Relaxed point defects in SrIn2Te2Se2 (Cccm)

Each is one defect in a periodic cell, named by the atoms that it adds and removes. Nearby atoms may have rearranged, and its site needn't be the most stable one. Unless it was free, the lattice is the bulk crystal's, which may come from another functional.

Mo in place of one In atom (In15MoSe16Sr8Te16, charge +2, atomic moments summing to 0.9 μB), loosely relaxed in r2SCAN+rVV10:
56
Lattice="-6.9838 0 11.3852 -6.9838 0 -11.3852 -6.9838 -11.4945 0" pbc="T T T"
Se -12.525 -8.666 -9.467
Se -8.709 -2.818 -9.398
Sr -10.29 -5.476 -8.493
Sr -7.004 -0.197 -8.495
Te -12.311 -10.702 -5.808
In -10.377 -8.731 -5.787
In -14.059 -8.451 -5.754
Te -12.114 -6.482 -5.845
Te -8.792 -4.967 -5.612
In -6.871 -2.993 -5.618
In -10.54 -2.708 -5.62
Te -8.62 -0.734 -5.641
Se -15.638 -8.555 -3.65
Se -8.819 -8.643 -3.682
Se -12.279 -2.925 -3.681
Se -5.14 -2.784 -3.671
Sr -13.904 -11.442 -2.893
Sr -10.557 -5.786 -2.909
Se -12.229 -8.621 -2.023
Se -8.718 -2.992 -2.023
Te -15.668 -10.769 -0.012
Te -8.577 -10.732 -0.006
In -17.582 -8.778 -0.004
In -10.603 -8.8 0
Mo -6.92 -8.669 -0.007
In -13.92 -8.501 -0.006
Te -8.626 -6.683 0.001
Te -15.88 -6.534 0.001
Te -12.092 -5.077 -0.002
Te -5.078 -5.014 -0.009
In -13.996 -3.069 -0.001
In -7.059 -3.073 -0.007
In -10.36 -2.791 -0.006
In -3.429 -2.708 -0.014
Te -12.283 -0.796 -0.007
Te -5.379 -0.75 -0.009
Se -12.235 -8.618 2.018
Se -8.717 -2.987 2.011
Sr -13.905 -11.444 2.875
Sr -10.558 -5.793 2.905
Se -15.631 -8.541 3.642
Se -8.811 -8.637 3.673
Se -12.268 -2.925 3.666
Se -5.13 -2.778 3.658
Te -8.788 -4.968 5.601
In -6.872 -2.99 5.596
In -10.538 -2.71 5.615
Te -8.622 -0.732 5.626
Te -12.312 -10.706 5.786
In -10.377 -8.736 5.772
In -14.06 -8.454 5.751
Te -12.114 -6.484 5.844
Sr -10.282 -5.487 8.485
Sr -7.007 -0.192 8.482
Se -8.697 -2.828 9.383
Se -12.52 -8.657 9.455

Mo in place of one In atom (In15MoSe16Sr8Te16, charge +2, atomic moments summing to 0.9 μB), relaxed in HSE06:
56
Lattice="-6.9838 0 11.3852 -6.9838 0 -11.3852 -6.9838 -11.4945 0" pbc="T T T"
Se -12.535 -8.664 -9.489
Se -8.707 -2.818 -9.419
Sr -10.289 -5.468 -8.49
Sr -7.006 -0.204 -8.488
Te -12.33 -10.694 -5.798
In -10.38 -8.745 -5.786
In -14.06 -8.437 -5.754
Te -12.102 -6.49 -5.837
Te -8.808 -4.964 -5.611
In -6.878 -3.007 -5.619
In -10.535 -2.697 -5.619
Te -8.605 -0.74 -5.639
Se -15.641 -8.556 -3.669
Se -8.821 -8.642 -3.698
Se -12.28 -2.927 -3.702
Se -5.144 -2.786 -3.693
Sr -13.906 -11.449 -2.891
Sr -10.554 -5.786 -2.91
Se -12.225 -8.625 -2.001
Se -8.718 -2.985 -2.009
Te -15.656 -10.757 -0.008
Te -8.537 -10.694 -0.005
In -17.588 -8.794 -0.005
In -10.59 -8.805 -0.001
Mo -6.912 -8.656 -0.007
In -13.923 -8.487 -0.006
Te -8.604 -6.704 -0.004
Te -15.909 -6.551 0.002
Te -12.073 -5.065 -0.004
Te -5.068 -5.01 -0.009
In -13.991 -3.08 -0.003
In -7.062 -3.092 -0.005
In -10.361 -2.774 -0.007
In -3.434 -2.701 -0.012
Te -12.298 -0.799 -0.008
Te -5.4 -0.763 -0.006
Se -12.231 -8.623 1.993
Se -8.72 -2.981 1.996
Sr -13.905 -11.444 2.874
Sr -10.555 -5.788 2.905
Se -8.811 -8.631 3.688
Se -15.63 -8.542 3.661
Se -12.266 -2.922 3.688
Se -5.131 -2.779 3.68
Te -8.806 -4.963 5.601
In -6.877 -3.005 5.594
In -10.534 -2.696 5.618
Te -8.604 -0.739 5.624
Te -12.333 -10.698 5.781
In -10.381 -8.75 5.767
In -14.06 -8.44 5.754
Te -12.1 -6.493 5.835
Sr -10.282 -5.482 8.481
Sr -7.009 -0.204 8.476
Se -8.698 -2.826 9.404
Se -12.533 -8.654 9.476

Mo in place of one In atom (In15MoSe16Sr8Te16, charge +1, atomic moments summing to 1.8 μB), relaxed in HSE06:
56
Lattice="-6.9838 0 11.3852 -6.9838 0 -11.3852 -6.9838 -11.4945 0" pbc="T T T"
Se -12.404 -8.638 -9.457
Se -8.725 -2.833 -9.408
Sr -10.384 -5.561 -8.509
Sr -6.99 -0.112 -8.519
In -10.395 -8.757 -5.757
Te -12.106 -6.49 -5.757
Te -12.347 -10.704 -5.748
In -14.062 -8.436 -5.715
In -6.892 -3.015 -5.657
Te -8.613 -0.747 -5.662
Te -8.83 -4.97 -5.649
In -10.551 -2.7 -5.633
Se -15.687 -8.577 -3.67
Se -8.788 -8.638 -3.705
Se -12.27 -2.903 -3.692
Se -5.187 -2.823 -3.697
Sr -13.94 -11.468 -2.871
Sr -10.482 -5.811 -2.865
Se -12.224 -8.655 -2.004
Se -8.727 -2.956 -2.007
Te -15.647 -10.745 -0.008
Te -8.462 -10.607 -0.007
In -17.58 -8.783 -0.008
In -10.574 -8.824 -0.002
In -13.909 -8.483 -0.007
Mo -6.851 -8.479 -0.01
Te -8.74 -6.631 -0.004
Te -15.879 -6.536 -0.001
Te -12.106 -5.064 -0.005
Te -5.092 -5.011 -0.006
In -14.019 -3.074 -0.005
In -7.074 -3.087 -0.001
In -10.385 -2.787 -0.008
In -3.43 -2.701 -0.01
Te -12.309 -0.813 -0.006
Te -5.404 -0.774 -0.002
Se -12.23 -8.651 1.995
Se -8.734 -2.954 1.998
Sr -13.942 -11.449 2.859
Sr -10.483 -5.8 2.857
Se -15.674 -8.566 3.664
Se -8.776 -8.628 3.697
Se -12.255 -2.891 3.68
Se -5.173 -2.811 3.687
Te -8.83 -4.969 5.639
In -6.893 -3.013 5.633
In -10.55 -2.699 5.637
Te -12.345 -10.708 5.737
In -10.395 -8.759 5.736
In -14.061 -8.439 5.72
Te -12.106 -6.49 5.746
Te -8.612 -0.745 5.65
Sr -10.384 -5.581 8.499
Sr -6.991 -0.119 8.508
Se -12.4 -8.632 9.438
Se -8.721 -2.84 9.393

Mo in place of one In atom (In15MoSe16Sr8Te16, atomic moments summing to 2.6 μB), relaxed in HSE06:
56
Lattice="-6.9838 0 11.3852 -6.9838 0 -11.3852 -6.9838 -11.4945 0" pbc="T T T"
Se -12.185 -8.633 -9.47
Se -8.788 -2.875 -9.393
Sr -13.971 -11.461 -8.562
Sr -10.452 -5.801 -8.552
Te -12.341 -10.725 -5.731
In -10.398 -8.769 -5.722
In -14.06 -8.458 -5.7
Te -12.118 -6.503 -5.716
Te -8.87 -4.983 -5.699
In -6.919 -3.035 -5.705
In -10.576 -2.71 -5.688
Te -8.626 -0.761 -5.709
Se -15.704 -8.631 -3.686
Se -8.764 -8.616 -3.701
Se -12.251 -2.877 -3.694
Se -5.26 -2.877 -3.695
Sr -6.95 -0.039 -2.877
Sr -10.508 -5.75 -2.844
Se -12.19 -8.704 -2.01
Se -8.77 -2.912 -2.016
Te -15.51 -10.8 -0.008
Te -8.218 -10.251 -0.013
In -17.46 -8.871 -0.005
In -10.522 -8.797 0
In -13.847 -8.493 -0.008
Mo -6.67 -7.931 -0.018
Te -15.8 -6.544 -0.004
Te -8.944 -6.445 0.008
Te -5.252 -5.169 -0.007
Te -12.19 -5.009 -0.007
In -7.143 -3.157 0
In -14.083 -3.032 -0.006
In -10.439 -2.772 -0.006
In -3.444 -2.791 -0.008
Te -5.408 -0.899 -0.004
Te -12.347 -0.788 -0.004
Se -12.199 -8.701 2.003
Se -8.776 -2.908 2.01
Sr -10.517 -5.735 2.842
Sr -6.948 -0.024 2.863
Se -15.694 -8.62 3.677
Se -8.752 -8.603 3.693
Se -12.235 -2.862 3.682
Se -5.245 -2.871 3.683
Te -12.339 -10.725 5.718
In -10.398 -8.767 5.703
In -14.06 -8.459 5.703
Te -12.12 -6.503 5.713
Te -8.872 -4.983 5.691
In -6.919 -3.038 5.679
In -10.574 -2.706 5.691
Te -8.62 -0.76 5.695
Sr -13.966 -11.473 8.549
Sr -10.455 -5.817 8.544
Se -12.169 -8.637 9.445
Se -8.784 -2.878 9.38

Mo in place of one In atom (In15MoSe16Sr8Te16, charge +3), relaxed in HSE06:
56
Lattice="-6.9838 0 11.3852 -6.9838 0 -11.3852 -6.9838 -11.4945 0" pbc="T T T"
Se -12.631 -8.623 -9.512
Se -8.7 -2.809 -9.419
Sr -10.28 -5.444 -8.471
Sr -7.002 -0.241 -8.458
Te -12.116 -6.499 -5.868
Te -12.319 -10.685 -5.818
In -10.373 -8.735 -5.793
In -14.067 -8.447 -5.768
Te -8.809 -4.957 -5.601
In -6.879 -3.008 -5.605
In -10.542 -2.697 -5.619
Te -8.613 -0.748 -5.636
Se -15.624 -8.562 -3.668
Se -8.834 -8.638 -3.686
Se -12.291 -2.93 -3.701
Se -5.143 -2.779 -3.68
Sr -10.631 -5.734 -2.959
Sr -13.9 -11.467 -2.919
Se -12.186 -8.589 -1.996
Se -8.715 -2.995 -2.008
Te -15.626 -10.766 -0.013
Te -8.521 -10.778 -0.01
In -17.606 -8.854 -0.007
In -10.607 -8.948 -0.004
Mo -6.995 -8.656 -0.012
In -13.915 -8.463 -0.002
Te -8.518 -6.664 -0.007
Te -15.966 -6.583 0.005
Te -12.055 -5.032 0.003
Te -5.063 -4.989 -0.004
In -13.986 -3.064 -0.003
In -7.062 -3.073 -0.004
In -10.345 -2.74 -0.004
In -3.431 -2.693 -0.009
Te -12.287 -0.769 -0.006
Te -5.395 -0.745 -0.01
Se -12.186 -8.588 1.99
Se -8.714 -2.981 2.001
Sr -13.902 -11.478 2.897
Sr -10.624 -5.738 2.961
Se -8.826 -8.617 3.673
Se -15.616 -8.536 3.657
Se -12.277 -2.928 3.691
Se -5.13 -2.777 3.672
Te -8.807 -4.957 5.6
In -6.879 -3.007 5.584
In -10.542 -2.695 5.623
Te -8.613 -0.746 5.622
Te -12.321 -10.688 5.784
In -10.375 -8.737 5.771
In -14.068 -8.449 5.765
Te -12.115 -6.501 5.873
Sr -6.998 -0.236 8.44
Sr -10.276 -5.45 8.472
Se -8.692 -2.815 9.407
Se -12.622 -8.612 9.494

Mo in place of one In atom (In15MoSe16Sr8Te16, charge -1, atomic moments summing to 1.9 μB), relaxed in HSE06:
56
Lattice="-6.9838 0 11.3852 -6.9838 0 -11.3852 -6.9838 -11.4945 0" pbc="T T T"
Se -12.186 -8.634 -9.45
Se -8.681 -2.799 -9.352
Sr -13.969 -11.456 -8.586
Sr -10.507 -5.801 -8.599
Te -12.348 -10.719 -5.729
In -10.397 -8.772 -5.725
In -14.066 -8.455 -5.692
Te -12.118 -6.507 -5.711
Te -8.873 -4.987 -5.724
In -6.918 -3.043 -5.719
In -10.569 -2.705 -5.707
Te -8.61 -0.761 -5.701
Se -15.711 -8.625 -3.681
Se -8.761 -8.611 -3.701
Se -12.229 -2.872 -3.703
Se -5.272 -2.883 -3.69
Sr -10.491 -5.745 -2.835
Sr -6.931 -0.043 -2.846
Se -12.219 -8.707 -2.017
Se -8.766 -2.918 -2.024
Te -15.506 -10.799 -0.013
Te -8.212 -10.242 -0.009
In -17.491 -8.884 -0.009
In -10.539 -8.796 0.007
In -13.87 -8.487 -0.01
Mo -6.666 -7.905 -0.017
Te -15.819 -6.53 -0.005
Te -8.957 -6.45 0.017
Te -5.413 -5.333 -0.007
Te -12.197 -4.997 -0.012
In -7.124 -3.162 0.001
In -14.063 -2.969 -0.008
In -3.41 -2.904 -0.009
In -10.425 -2.776 -0.008
Te -5.407 -0.923 -0.004
Te -12.293 -0.753 -0.004
Se -12.24 -8.703 2.015
Se -8.776 -2.909 2.015
Sr -10.518 -5.725 2.833
Sr -6.937 -0.028 2.833
Se -15.697 -8.62 3.673
Se -8.754 -8.602 3.696
Se -12.214 -2.862 3.691
Se -5.259 -2.874 3.678
Te -12.346 -10.721 5.718
In -10.398 -8.771 5.707
In -14.065 -8.457 5.695
Te -12.119 -6.506 5.709
Te -8.874 -4.986 5.708
In -6.917 -3.043 5.694
In -10.568 -2.705 5.709
Te -8.609 -0.762 5.69
Sr -13.966 -11.463 8.574
Sr -10.499 -5.806 8.587
Se -8.678 -2.797 9.335
Se -12.174 -8.641 9.423

Sc in place of one Sr atom (In16ScSe16Sr7Te16, charge +1), relaxed in r2SCAN+rVV10:
56
Lattice="-6.9838 0 11.3852 -6.9838 0 -11.3852 -6.9838 -11.4945 0" pbc="T T T"
Se -8.776 -3.022 -9.371
Se -12.263 -9.03 -9.266
Sc -13.443 -11.482 -8.53
Sr -10.359 -5.65 -8.526
Te -8.573 -0.532 -6.075
Te -12.393 -10.589 -5.839
In -10.384 -8.652 -5.768
In -6.917 -2.815 -5.775
In -10.532 -2.533 -5.795
In -14.076 -8.265 -5.711
Te -12.094 -6.358 -5.697
Te -8.804 -4.81 -5.694
Se -8.793 -8.557 -3.684
Se -15.693 -8.513 -3.665
Se -12.156 -2.724 -3.721
Se -5.29 -2.685 -3.74
Sr -13.978 -11.467 -2.94
Sr -10.371 -5.741 -2.845
Se -12.152 -8.776 -1.976
Se -8.797 -2.933 -2.005
Te -5.357 -0.874 -0.081
Te -15.569 -10.901 0.005
In -17.562 -9.009 0.022
In -13.875 -8.587 -0.006
Te -15.902 -6.698 0.022
Te -8.813 -6.687 -0.002
Te -12.087 -5.131 0.015
Te -5.155 -5.133 -0.031
In -14.082 -3.235 0.041
In -7.076 -3.131 -0.026
In -3.429 -2.846 -0.023
In -10.539 -8.966 0.105
In -6.922 -8.68 0.073
In -10.391 -2.829 0.081
Te -12.409 -0.9 0.162
Te -8.575 -10.96 0.392
Se -8.69 -3.015 2.039
Se -12.254 -8.695 2.06
Sr -13.809 -11.487 2.848
Sr -10.342 -5.855 2.831
Se -5.258 -2.788 3.629
Se -12.257 -2.443 3.571
Se -15.667 -8.475 3.657
Se -8.752 -8.478 3.684
In -10.406 -8.646 5.711
In -14.054 -8.365 5.724
Te -12.133 -6.361 5.713
Te -8.903 -4.795 5.66
In -6.886 -2.897 5.686
In -10.574 -2.489 5.67
Te -8.589 -0.59 5.692
Te -12.331 -10.619 5.774
Sr -10.363 -5.738 8.533
Sr -6.99 -0.042 8.638
Se -12.274 -8.825 9.43
Se -8.699 -2.98 9.366

Sc in place of one Sr atom (In16ScSe16Sr7Te16, charge -1), loosely relaxed in r2SCAN+rVV10:
56
Lattice="-6.9838 0 11.3852 -6.9838 0 -11.3852 -6.9838 -11.4945 0" pbc="T T T"
Se -12.367 -8.565 -9.359
Se -8.889 -2.998 -9.322
Sc -13.983 -10.574 -8.562
Sr -10.465 -5.663 -8.568
Te -8.461 -0.645 -6.126
Te -12.334 -10.736 -6.01
In -6.857 -3.005 -5.88
In -10.328 -8.798 -5.786
In -10.515 -2.576 -5.8
Te -12.038 -6.484 -5.7
Te -8.813 -4.94 -5.704
In -13.986 -8.412 -5.637
Se -8.749 -8.641 -3.679
Se -5.317 -2.872 -3.735
Se -12.136 -2.81 -3.68
Se -15.616 -8.736 -3.648
Sr -6.981 -0.064 -2.995
Sr -10.47 -5.629 -2.848
Se -12.245 -8.628 -2.041
Se -8.787 -2.801 -2.038
Te -15.549 -10.863 -0.058
In -13.945 -8.505 -0.05
In -6.987 -8.38 -0.092
Te -5.19 -5.04 -0.068
In -7.097 -3.033 -0.058
Te -5.364 -0.763 -0.068
In -17.606 -8.976 -0.019
Te -15.933 -6.59 -0.023
Te -8.924 -6.438 -0.005
Te -12.112 -4.91 -0.004
In -3.444 -2.757 -0.027
In -10.636 -8.778 0.052
In -10.412 -2.503 0.108
In -14.087 -3.007 0.189
Te -8.614 -10.722 0.286
Te -12.53 -0.615 0.45
Se -12.353 -8.591 2.035
Se -8.636 -2.886 2.052
Sr -6.99 -0.059 2.84
Sr -10.531 -5.674 2.852
Se -15.602 -8.599 3.631
Se -8.611 -8.574 3.635
Se -12.055 -2.991 3.636
Se -5.305 -2.884 3.654
Te -12.399 -10.84 5.74
In -10.337 -8.966 5.71
In -14.016 -8.499 5.723
Te -12.025 -6.594 5.714
Te -8.757 -5.057 5.747
In -6.873 -3.025 5.748
In -10.512 -2.785 5.727
Te -8.612 -0.77 5.774
Sr -10.469 -5.739 8.537
Sr -6.985 -0.045 8.696
Se -12.304 -8.715 9.329
Se -8.646 -2.851 9.424

Sc in place of one Sr atom (In16ScSe16Sr7Te16, atomic moments summing to 0.7 μB), loosely relaxed in r2SCAN+rVV10:
56
Lattice="-6.9838 0 11.3852 -6.9838 0 -11.3852 -6.9838 -11.4945 0" pbc="T T T"
Se -12.334 -8.578 -9.369
Se -8.915 -2.993 -9.335
Sc -13.98 -10.581 -8.56
Sr -10.469 -5.668 -8.57
Te -8.463 -0.693 -6.114
Te -12.323 -10.742 -6.004
In -6.833 -3.027 -5.877
In -10.34 -8.786 -5.777
In -10.497 -2.608 -5.816
Te -12.049 -6.491 -5.696
Te -8.809 -4.946 -5.709
In -13.987 -8.429 -5.63
Se -15.647 -8.739 -3.661
Se -8.752 -8.65 -3.684
Se -5.296 -2.872 -3.731
Se -12.101 -2.798 -3.699
Sr -6.993 -0.065 -2.999
Sr -10.477 -5.625 -2.851
Se -12.225 -8.632 -2.03
Se -8.839 -2.787 -2.006
Te -15.584 -10.813 -0.052
In -6.975 -8.401 -0.083
Te -5.217 -5.029 -0.068
In -7.112 -3.014 -0.053
Te -5.368 -0.757 -0.078
In -17.594 -8.918 -0.032
In -13.927 -8.494 -0.041
Te -15.924 -6.584 -0.033
Te -8.915 -6.465 -0.004
Te -12.128 -4.926 0.002
In -3.468 -2.766 -0.037
In -10.626 -8.77 0.057
In -10.445 -2.568 0.121
In -14.115 -3.027 0.178
Te -8.629 -10.721 0.285
Te -12.51 -0.673 0.429
Se -12.326 -8.585 2.036
Se -8.673 -2.874 2.044
Sr -6.987 -0.042 2.841
Sr -10.505 -5.672 2.862
Se -15.621 -8.598 3.64
Se -12.029 -2.988 3.643
Se -5.282 -2.881 3.648
Se -8.636 -8.579 3.659
Te -12.347 -10.812 5.729
In -10.351 -8.906 5.716
In -14.021 -8.505 5.719
Te -12.03 -6.586 5.716
Te -8.74 -5.042 5.749
In -6.854 -3.015 5.74
In -10.494 -2.786 5.731
Te -8.604 -0.769 5.772
Sr -10.479 -5.7 8.534
Sr -6.979 -0.049 8.689
Se -12.291 -8.722 9.339
Se -8.671 -2.853 9.418

Sc in place of one Sr atom (In16ScSe16Sr7Te16, charge +1), relaxed in HSE06:
56
Lattice="-6.9838 0 11.3852 -6.9838 0 -11.3852 -6.9838 -11.4945 0" pbc="T T T"
Se -8.777 -3.022 -9.387
Se -12.259 -9.06 -9.282
Sc -13.467 -11.481 -8.533
Sr -10.356 -5.646 -8.532
Te -8.557 -0.534 -6.074
Te -12.403 -10.59 -5.881
In -10.386 -8.667 -5.767
In -6.924 -2.826 -5.784
In -10.525 -2.52 -5.804
In -14.073 -8.257 -5.712
Te -12.073 -6.372 -5.7
Te -8.822 -4.808 -5.7
Se -12.155 -2.705 -3.751
Se -5.295 -2.68 -3.769
Se -8.792 -8.551 -3.701
Se -15.697 -8.52 -3.689
Sr -13.977 -11.468 -2.947
Sr -10.369 -5.744 -2.845
Se -8.793 -2.939 -1.992
Se -12.149 -8.793 -1.947
Te -5.374 -0.884 -0.077
Te -15.547 -10.889 0
In -17.554 -9.022 0.023
In -13.877 -8.573 -0.003
Te -15.917 -6.707 0.022
Te -8.829 -6.692 0.004
Te -12.066 -5.112 0.013
Te -5.14 -5.118 -0.033
In -14.083 -3.244 0.043
In -7.077 -3.145 -0.025
In -3.43 -2.831 -0.02
In -10.533 -8.978 0.117
In -6.925 -8.669 0.082
In -10.388 -2.813 0.076
Te -12.418 -0.907 0.199
Te -8.557 -10.957 0.384
Se -12.258 -8.698 2.045
Se -8.696 -3.019 2.023
Sr -13.808 -11.486 2.848
Sr -10.343 -5.852 2.837
Se -5.261 -2.784 3.647
Se -12.252 -2.411 3.593
Se -15.672 -8.468 3.676
Se -8.753 -8.474 3.703
In -10.411 -8.661 5.705
In -14.052 -8.354 5.724
Te -12.124 -6.373 5.719
Te -8.92 -4.789 5.667
In -6.892 -2.91 5.683
In -10.565 -2.476 5.673
Te -8.569 -0.598 5.697
Te -12.346 -10.616 5.773
Sr -10.363 -5.742 8.535
Sr -6.989 -0.044 8.645
Se -8.701 -2.977 9.383
Se -12.277 -8.828 9.457

Sc in place of one Sr atom (In16ScSe16Sr7Te16, atomic moments summing to 0.7 μB), relaxed in HSE06:
56
Lattice="-6.9838 0 11.3852 -6.9838 0 -11.3852 -6.9838 -11.4945 0" pbc="T T T"
Se -12.305 -8.572 -9.396
Se -8.921 -2.997 -9.351
Sc -13.978 -10.615 -8.563
Sr -10.477 -5.678 -8.567
Te -8.473 -0.716 -6.078
Te -12.344 -10.715 -5.965
In -6.834 -3.039 -5.873
In -10.346 -8.802 -5.765
In -10.492 -2.607 -5.812
Te -12.037 -6.504 -5.691
Te -8.831 -4.934 -5.713
In -14 -8.416 -5.635
Se -15.663 -8.73 -3.676
Se -8.749 -8.659 -3.7
Se -5.29 -2.865 -3.745
Se -12.095 -2.793 -3.719
Sr -7.01 -0.062 -2.995
Sr -10.483 -5.626 -2.853
Se -12.225 -8.64 -2.008
Se -8.855 -2.783 -1.984
In -6.958 -8.392 -0.073
Te -5.204 -5.014 -0.067
In -7.121 -3.027 -0.053
Te -5.391 -0.773 -0.072
Te -15.586 -10.783 -0.048
In -17.589 -8.902 -0.028
In -10.618 -8.795 0.049
In -13.926 -8.474 -0.036
Te -15.939 -6.586 -0.029
Te -8.93 -6.49 -0.017
Te -12.112 -4.919 0.011
In -3.471 -2.754 -0.036
In -10.456 -2.586 0.116
Te -8.604 -10.699 0.244
In -14.116 -3.034 0.172
Te -12.487 -0.704 0.389
Se -12.314 -8.597 2.015
Se -8.691 -2.875 2.023
Sr -6.989 -0.035 2.841
Sr -10.487 -5.685 2.865
Se -15.627 -8.603 3.664
Se -8.657 -8.572 3.687
Se -12.023 -3 3.658
Se -5.268 -2.878 3.664
Te -12.346 -10.784 5.724
In -10.352 -8.894 5.707
In -14.022 -8.488 5.722
Te -12.021 -6.591 5.713
In -6.847 -3.031 5.734
In -10.493 -2.772 5.731
Te -8.752 -5.028 5.754
Te -8.582 -0.783 5.764
Sr -10.481 -5.692 8.533
Sr -6.963 -0.051 8.679
Se -12.277 -8.714 9.356
Se -8.68 -2.847 9.431

Sc in place of one Sr atom (In16ScSe16Sr7Te16, charge -1), relaxed in HSE06:
56
Lattice="-6.9838 0 11.3852 -6.9838 0 -11.3852 -6.9838 -11.4945 0" pbc="T T T"
Se -12.374 -8.584 -9.367
Se -8.894 -3.004 -9.338
Sc -13.984 -10.594 -8.566
Sr -10.47 -5.667 -8.569
Te -8.458 -0.641 -6.122
Te -12.353 -10.718 -6.018
In -6.864 -3.012 -5.883
In -10.33 -8.81 -5.781
In -10.511 -2.562 -5.804
Te -12.024 -6.493 -5.694
Te -8.836 -4.925 -5.707
In -13.987 -8.397 -5.642
Se -5.318 -2.867 -3.759
Se -15.618 -8.74 -3.672
Se -8.743 -8.648 -3.695
Se -12.133 -2.805 -3.705
Sr -6.985 -0.068 -2.996
Sr -10.471 -5.624 -2.844
Se -12.258 -8.634 -2.022
Se -8.785 -2.797 -2.021
Te -15.538 -10.862 -0.062
In -6.986 -8.367 -0.086
Te -5.175 -5.031 -0.069
In -7.096 -3.044 -0.058
Te -5.383 -0.767 -0.072
In -17.605 -8.992 -0.009
In -10.636 -8.795 0.047
In -13.954 -8.494 -0.046
Te -15.959 -6.604 -0.02
Te -8.94 -6.446 -0.011
Te -12.09 -4.89 0.003
In -3.448 -2.742 -0.028
In -10.408 -2.484 0.111
In -14.08 -3.009 0.193
Te -8.594 -10.707 0.295
Te -12.531 -0.605 0.448
Se -12.351 -8.59 2.016
Se -8.632 -2.888 2.037
Sr -10.524 -5.676 2.848
Sr -6.99 -0.058 2.838
Se -8.604 -8.591 3.645
Se -15.606 -8.601 3.651
Se -12.051 -2.996 3.655
Se -5.303 -2.883 3.672
Te -12.407 -10.828 5.741
In -10.336 -8.976 5.699
In -14.013 -8.487 5.722
Te -12.004 -6.611 5.708
Te -8.769 -5.052 5.745
In -6.876 -3.034 5.744
In -10.506 -2.773 5.729
Te -8.595 -0.772 5.777
Sr -10.468 -5.741 8.538
Sr -6.981 -0.048 8.701
Se -12.303 -8.72 9.353
Se -8.645 -2.846 9.445

V in place of one In atom (In15Se16Sr8Te16V, charge +2), relaxed in r2SCAN+rVV10:
56
Lattice="-6.9838 0 11.3852 -6.9838 0 -11.3852 -6.9838 -11.4945 0" pbc="T T T"
Se -12.623 -8.621 -9.525
Se -8.7 -2.809 -9.396
Sr -10.311 -5.482 -8.491
Sr -7.003 -0.168 -8.489
Te -12.32 -10.708 -5.786
In -10.384 -8.738 -5.788
Te -12.12 -6.489 -5.827
In -14.066 -8.456 -5.731
Te -8.632 -0.742 -5.651
Te -8.799 -4.974 -5.615
In -6.881 -3 -5.633
In -10.549 -2.718 -5.621
Se -8.816 -8.653 -3.695
Se -12.278 -2.924 -3.672
Se -5.162 -2.799 -3.67
Se -15.657 -8.57 -3.64
Sr -13.944 -11.49 -2.89
Sr -10.539 -5.788 -2.898
Se -12.183 -8.607 -2.013
Se -8.705 -2.968 -2.022
Te -15.672 -10.743 -0.01
Te -8.51 -10.732 -0.014
In -17.656 -8.804 -0.008
In -10.552 -8.849 -0.01
V -6.969 -8.637 -0.01
In -13.902 -8.478 -0.006
Te -8.571 -6.674 -0.009
Te -15.924 -6.56 0.002
Te -12.082 -5.05 0
Te -5.07 -4.983 -0.003
In -13.993 -3.05 -0.005
In -7.049 -3.047 -0.001
In -10.347 -2.768 -0.003
In -3.418 -2.685 -0.012
Te -12.266 -0.781 -0.005
Te -5.371 -0.723 -0.006
Se -12.18 -8.606 1.999
Se -8.706 -2.964 2.018
Sr -13.943 -11.482 2.875
Sr -10.531 -5.79 2.895
Se -15.644 -8.555 3.63
Se -8.805 -8.638 3.684
Se -12.265 -2.918 3.664
Se -5.149 -2.795 3.665
Te -8.799 -4.973 5.613
In -6.881 -2.998 5.616
In -10.55 -2.717 5.626
Te -8.634 -0.741 5.64
In -14.067 -8.459 5.731
Te -12.318 -10.71 5.763
In -10.384 -8.739 5.766
Te -12.121 -6.49 5.823
Sr -10.311 -5.496 8.487
Sr -6.999 -0.168 8.473
Se -8.693 -2.818 9.38
Se -12.618 -8.614 9.507

V in place of one In atom (In15Se16Sr8Te16V, atomic moments summing to 1.8 μB), loosely relaxed in r2SCAN+rVV10:
56
Lattice="-6.9838 0 11.3852 -6.9838 0 -11.3852 -6.9838 -11.4945 0" pbc="T T T"
Se -12.381 -8.596 -9.442
Se -8.728 -2.849 -9.376
Sr -6.976 -0.03 -8.551
Sr -10.455 -5.666 -8.53
Te -12.334 -10.72 -5.724
In -10.396 -8.755 -5.743
In -14.059 -8.45 -5.698
Te -12.114 -6.485 -5.702
Te -8.827 -4.979 -5.678
In -6.893 -3.005 -5.684
In -10.559 -2.714 -5.652
Te -8.626 -0.741 -5.68
Se -15.702 -8.596 -3.655
Se -8.768 -8.635 -3.699
Se -12.252 -2.881 -3.67
Se -5.214 -2.848 -3.681
Sr -13.962 -11.461 -2.85
Sr -10.414 -5.817 -2.822
Se -12.213 -8.656 -2.012
Se -8.725 -2.933 -2.03
Te -15.674 -10.737 -0.007
Te -8.507 -10.685 -0.008
In -17.624 -8.762 -0.006
In -10.524 -8.803 -0.002
In -13.899 -8.493 -0.008
V -6.859 -8.528 -0.011
Te -8.724 -6.603 -0.002
Te -15.854 -6.526 -0.001
Te -12.121 -5.054 -0.006
Te -5.102 -4.986 -0.007
In -14.039 -3.057 -0.004
In -7.074 -3.055 -0.002
In -10.384 -2.798 -0.008
In -3.409 -2.697 -0.01
Te -12.295 -0.809 -0.005
Te -5.381 -0.761 -0.004
Se -12.219 -8.653 2.003
Se -8.731 -2.931 2.02
Sr -13.962 -11.444 2.838
Sr -10.418 -5.803 2.815
Se -15.691 -8.586 3.647
Se -8.757 -8.623 3.689
Se -12.238 -2.87 3.659
Se -5.2 -2.84 3.672
Te -12.332 -10.722 5.715
In -10.395 -8.755 5.724
In -14.057 -8.451 5.698
Te -12.113 -6.483 5.692
Te -8.83 -4.978 5.671
In -6.894 -3.006 5.662
In -10.558 -2.713 5.656
Te -8.626 -0.741 5.668
Sr -10.459 -5.688 8.522
Sr -6.976 -0.037 8.539
Se -12.374 -8.59 9.423
Se -8.723 -2.854 9.361
